Relaxed structures: Fm-3m Na2Se(110) on I-42d CuGaSe2(110)

4 cells of Na2Se(110) on 3 of CuGaSe2(110), with [001] along [1-11]; the film is strained by +1.7% and +0.4% in the plane and −0.6% along its normal. The learned potential PET-MAD placed the film on the substrate, for up to three pairs of terminations. DFT then relaxed up to 6 Å on each side of the interface, with the rest of the substrate held and the rest of the film rigid, and the same atoms of each slab alone.

The interface (36 Cu, 36 Ga, 64 Na and 104 Se atoms), relaxed in r2SCAN+rVV10:
240
Lattice="6.7912 0 0 0.2424 19.2926 0 0 0 53.76" pbc="T T F"
Se 3.39 2.473 6.51
Se 1.207 8.904 6.51
Se 5.816 15.335 6.51
Se 5.645 5.7 6.851
Se 3.462 12.131 6.851
Se 1.279 18.562 6.851
Ga 3.076 0.388 7.43
Ga 0.893 6.819 7.43
Ga 5.502 13.249 7.43
Cu 5.298 3.41 7.455
Cu 3.115 9.841 7.455
Cu 0.932 16.271 7.455
Cu 2.5 3.028 8.651
Cu 0.317 9.459 8.651
Cu 4.925 15.889 8.651
Ga 6.724 0.004 8.849
Ga 4.541 6.434 8.849
Ga 2.358 12.865 8.849
Se 0.097 2.422 8.864
Se 2.306 5.522 8.86
Se 4.706 8.853 8.864
Se 6.915 11.953 8.86
Se 2.523 15.284 8.864
Se 4.732 18.384 8.86
Se 3.437 2.401 10.795
Ga 5.724 3.226 10.819
Se 5.72 5.647 10.839
Cu 1.205 6.423 10.805
Se 1.254 8.832 10.795
Ga 3.541 9.657 10.819
Se 3.537 12.078 10.839
Cu 5.814 12.854 10.805
Se 5.863 15.263 10.795
Ga 1.358 16.087 10.819
Se 1.354 18.509 10.839
Cu 3.631 19.285 10.805
Cu 0 0 12.798
Se 6.813 2.399 12.813
Ga 2.304 3.215 12.798
Se 2.343 5.639 12.783
Cu 4.608 6.431 12.798
Se 4.63 8.83 12.813
Ga 0.121 9.646 12.798
Se 0.16 12.07 12.783
Cu 2.425 12.862 12.798
Se 2.447 15.261 12.813
Ga 4.729 16.077 12.798
Se 4.769 18.501 12.783
Ga 3.396 0 14.776
Se 3.435 2.424 14.791
Cu 5.7 3.215 14.776
Se 5.721 5.615 14.761
Ga 1.213 6.431 14.776
Se 1.252 8.855 14.791
Cu 3.517 9.646 14.776
Se 3.538 12.045 14.761
Ga 5.821 12.862 14.776
Se 5.86 15.286 14.791
Cu 1.334 16.077 14.776
Se 1.355 18.476 14.761
Se 0.039 2.424 16.739
Se 4.647 8.855 16.739
Se 2.465 15.286 16.739
Ga 0 0 16.754
Cu 2.304 3.215 16.754
Se 2.326 5.615 16.769
Ga 4.608 6.431 16.754
Cu 0.121 9.646 16.754
Se 6.934 12.045 16.769
Ga 2.425 12.862 16.754
Cu 4.729 16.077 16.754
Se 4.751 18.476 16.769
Cu 3.396 0 18.732
Se 3.417 2.399 18.717
Ga 5.7 3.215 18.732
Se 5.739 5.639 18.747
Cu 1.213 6.431 18.732
Se 1.234 8.83 18.717
Ga 3.517 9.646 18.732
Se 3.556 12.07 18.747
Cu 5.821 12.862 18.732
Se 5.842 15.261 18.717
Ga 1.334 16.077 18.732
Se 1.373 18.501 18.747
Cu 0 0 20.71
Se 6.813 2.399 20.725
Ga 2.304 3.215 20.71
Se 2.343 5.639 20.695
Cu 4.608 6.431 20.71
Se 4.63 8.83 20.725
Ga 0.121 9.646 20.71
Se 0.16 12.07 20.695
Cu 2.425 12.862 20.71
Se 2.447 15.261 20.725
Ga 4.729 16.077 20.71
Se 4.769 18.501 20.695
Ga 3.396 0 22.688
Se 3.435 2.424 22.703
Cu 5.7 3.215 22.688
Se 5.721 5.615 22.672
Ga 1.213 6.431 22.688
Se 1.252 8.855 22.703
Cu 3.517 9.646 22.688
Se 3.538 12.045 22.672
Ga 5.821 12.862 22.688
Se 5.86 15.286 22.703
Cu 1.334 16.077 22.688
Se 1.355 18.476 22.672
Se 4.724 8.813 24.524
Ga 6.765 0.007 24.637
Se 4.768 18.39 24.611
Se 0.037 2.433 24.671
Cu 2.295 3.218 24.652
Se 2.32 5.601 24.658
Ga 4.624 6.382 24.713
Cu 0.163 9.695 24.739
Se 0.211 12.104 24.704
Ga 2.499 12.928 24.669
Se 2.452 15.329 24.653
Cu 4.782 15.956 24.797
Cu 3.358 0.068 26.411
Ga 3.504 9.692 26.399
Se 1.36 8.628 26.532
Se 3.449 2.432 26.586
Cu 1.138 6.168 26.631
Se 3.697 12.08 26.595
Se 1.365 18.446 26.598
Ga 5.748 3.18 26.726
Ga 1.228 15.992 26.651
Se 5.62 5.625 26.82
Se 5.765 15.149 26.87
Cu 6.068 12.646 26.952
Ga 6.606 10.191 27.447
Cu 6.367 0.197 28.003
Se 4.745 8.937 28.271
Se 4.494 18.67 28.468
Se 2.368 15.162 28.581
Ga 2.48 3.207 28.668
Se 2.101 5.562 28.704
Cu 4.296 6.565 28.742
Ga 4.478 16.339 28.712
Se 0.124 2.374 28.757
Cu 2.925 12.651 28.825
Se 0.619 11.873 28.871
Na 1.951 0.097 30.181
Na 6.448 5.084 30.389
Na 2.641 9.596 30.432
Na 6.273 13.943 30.517
Se 3.655 2.397 30.668
Na 5.888 9.785 30.817
Se 4.081 12.025 30.854
Na 5.587 19.183 30.982
Se 4.543 7.18 31.093
Se 4.846 16.31 31.096
Na 2.931 4.984 31.336
Na 2.829 14.407 31.251
Na 5.773 2.551 33.02
Se 0.901 19.269 33.021
Se 0.853 9.648 33.13
Na 2.721 16.913 33.102
Na 2.274 2.33 33.193
Se 0.805 4.799 33.208
Na 2.585 7.372 33.186
Na 2.507 11.938 33.215
Na 5.921 12.075 33.175
Na 6.1 7.224 33.326
Se 0.946 14.385 33.259
Na 6.288 16.776 33.37
Se 4.154 2.4 35.546
Na 2.495 4.816 35.545
Na 5.872 4.806 35.546
Se 4.215 7.223 35.546
Na 2.556 9.639 35.545
Na 5.932 9.63 35.546
Se 4.275 12.046 35.546
Na 2.616 14.463 35.545
Na 5.993 14.453 35.546
Se 4.336 16.869 35.546
Na 2.677 19.286 35.545
Na 6.053 19.276 35.546
Na 2.446 2.395 37.913
Na 5.86 2.405 37.912
Se 0.789 4.811 37.913
Na 2.506 7.218 37.913
Na 5.921 7.228 37.912
Se 0.85 9.634 37.913
Na 2.567 12.041 37.913
Na 5.981 12.051 37.912
Se 0.91 14.457 37.913
Na 2.628 16.864 37.913
Na 6.042 16.874 37.912
Se 0.971 19.28 37.913
Se 4.154 2.4 40.28
Na 2.495 4.816 40.279
Na 5.872 4.806 40.28
Se 4.215 7.223 40.28
Na 2.556 9.639 40.279
Na 5.932 9.63 40.28
Se 4.275 12.046 40.28
Na 2.616 14.463 40.279
Na 5.993 14.453 40.28
Se 4.336 16.869 40.28
Na 2.677 19.286 40.279
Na 6.053 19.276 40.28
Na 2.446 2.395 42.648
Na 5.86 2.405 42.647
Se 0.789 4.811 42.647
Na 2.506 7.218 42.648
Na 5.921 7.228 42.647
Se 0.85 9.634 42.647
Na 2.567 12.041 42.648
Na 5.981 12.051 42.647
Se 0.91 14.457 42.647
Na 2.628 16.864 42.648
Na 6.042 16.874 42.647
Se 0.971 19.28 42.647
Na 2.485 4.815 44.995
Na 5.874 4.807 44.992
Na 2.545 9.638 44.995
Na 5.934 9.63 44.992
Na 2.606 14.461 44.995
Na 5.995 14.454 44.992
Na 2.667 19.284 44.995
Na 6.056 19.277 44.992
Se 4.151 2.4 45.076
Se 4.211 7.224 45.076
Se 4.272 12.047 45.076
Se 4.333 16.87 45.076
Na 2.28 2.389 47.295
Na 6.008 2.416 47.3
Se 0.784 4.813 47.298
Na 2.34 7.212 47.295
Na 6.069 7.239 47.3
Se 0.844 9.636 47.298
Na 2.401 12.035 47.295
Na 6.129 12.062 47.3
Se 0.905 14.46 47.298
Na 2.462 16.858 47.295
Na 6.19 16.885 47.3
Se 0.966 19.283 47.298

The strained slab of Fm-3m Na2Se(110) alone (64 Na and 32 Se atoms), relaxed in r2SCAN+rVV10:
96
Lattice="6.7912 0 0 0.2424 19.2926 0 0 0 30.24" pbc="T T F"
Na 2.584 0 6.917
Se 4.151 2.397 6.919
Na 2.645 4.823 6.917
Na 5.708 4.796 6.922
Se 4.212 7.22 6.919
Na 2.706 9.646 6.917
Na 5.769 9.619 6.922
Se 4.272 12.043 6.919
Na 5.83 14.442 6.922
Na 2.766 14.47 6.917
Se 4.333 16.866 6.919
Na 5.89 19.265 6.922
Se 0.788 4.808 9.142
Se 0.849 9.631 9.142
Se 0.91 14.454 9.142
Se 0.97 19.277 9.142
Na 2.45 2.392 9.223
Na 5.854 2.399 9.221
Na 2.511 7.215 9.223
Na 5.914 7.222 9.221
Na 2.572 12.038 9.223
Na 5.975 12.045 9.221
Na 2.632 16.861 9.223
Na 6.035 16.868 9.221
Se 4.157 2.395 11.569
Na 2.498 4.812 11.569
Na 5.875 4.802 11.569
Se 4.218 7.218 11.569
Na 2.558 9.635 11.569
Na 5.935 9.625 11.569
Se 4.278 12.041 11.569
Na 5.996 14.448 11.569
Na 2.619 14.458 11.569
Se 4.339 16.865 11.569
Na 2.679 19.281 11.569
Na 6.056 19.271 11.569
Na 2.449 2.39 13.937
Na 5.863 2.4 13.936
Se 0.792 4.807 13.936
Na 2.509 7.214 13.937
Na 5.924 7.224 13.936
Se 0.852 9.63 13.936
Na 2.57 12.037 13.937
Na 5.984 12.047 13.936
Se 0.913 14.453 13.936
Na 2.63 16.86 13.937
Na 6.045 16.87 13.936
Se 0.974 19.276 13.936
Se 4.157 2.395 16.304
Na 2.498 4.812 16.303
Na 5.875 4.802 16.304
Se 4.218 7.218 16.304
Na 2.558 9.635 16.303
Na 5.935 9.625 16.304
Se 4.278 12.041 16.304
Na 5.996 14.448 16.304
Na 2.619 14.458 16.303
Se 4.339 16.865 16.304
Na 2.679 19.281 16.303
Na 6.056 19.271 16.304
Na 2.449 2.39 18.671
Na 5.863 2.4 18.67
Se 0.792 4.807 18.671
Na 2.509 7.214 18.671
Na 5.924 7.224 18.67
Se 0.852 9.63 18.671
Na 2.57 12.037 18.671
Na 5.984 12.047 18.67
Se 0.913 14.453 18.671
Na 2.63 16.86 18.671
Na 6.045 16.87 18.67
Se 0.974 19.276 18.671
Na 2.488 4.81 21.019
Na 5.877 4.803 21.016
Na 2.548 9.633 21.019
Na 5.937 9.626 21.016
Na 5.998 14.449 21.016
Na 2.609 14.457 21.019
Na 2.669 19.28 21.019
Na 6.058 19.272 21.016
Se 4.154 2.396 21.1
Se 4.214 7.219 21.1
Se 4.275 12.042 21.1
Se 4.335 16.866 21.1
Na 2.283 2.384 23.318
Na 6.011 2.411 23.323
Se 0.786 4.809 23.321
Na 2.343 7.207 23.318
Na 6.071 7.235 23.323
Se 0.847 9.632 23.321
Na 2.404 12.031 23.318
Na 6.132 12.058 23.323
Se 0.908 14.455 23.321
Na 2.464 16.854 23.318
Na 6.193 16.881 23.323
Se 0.968 19.278 23.321
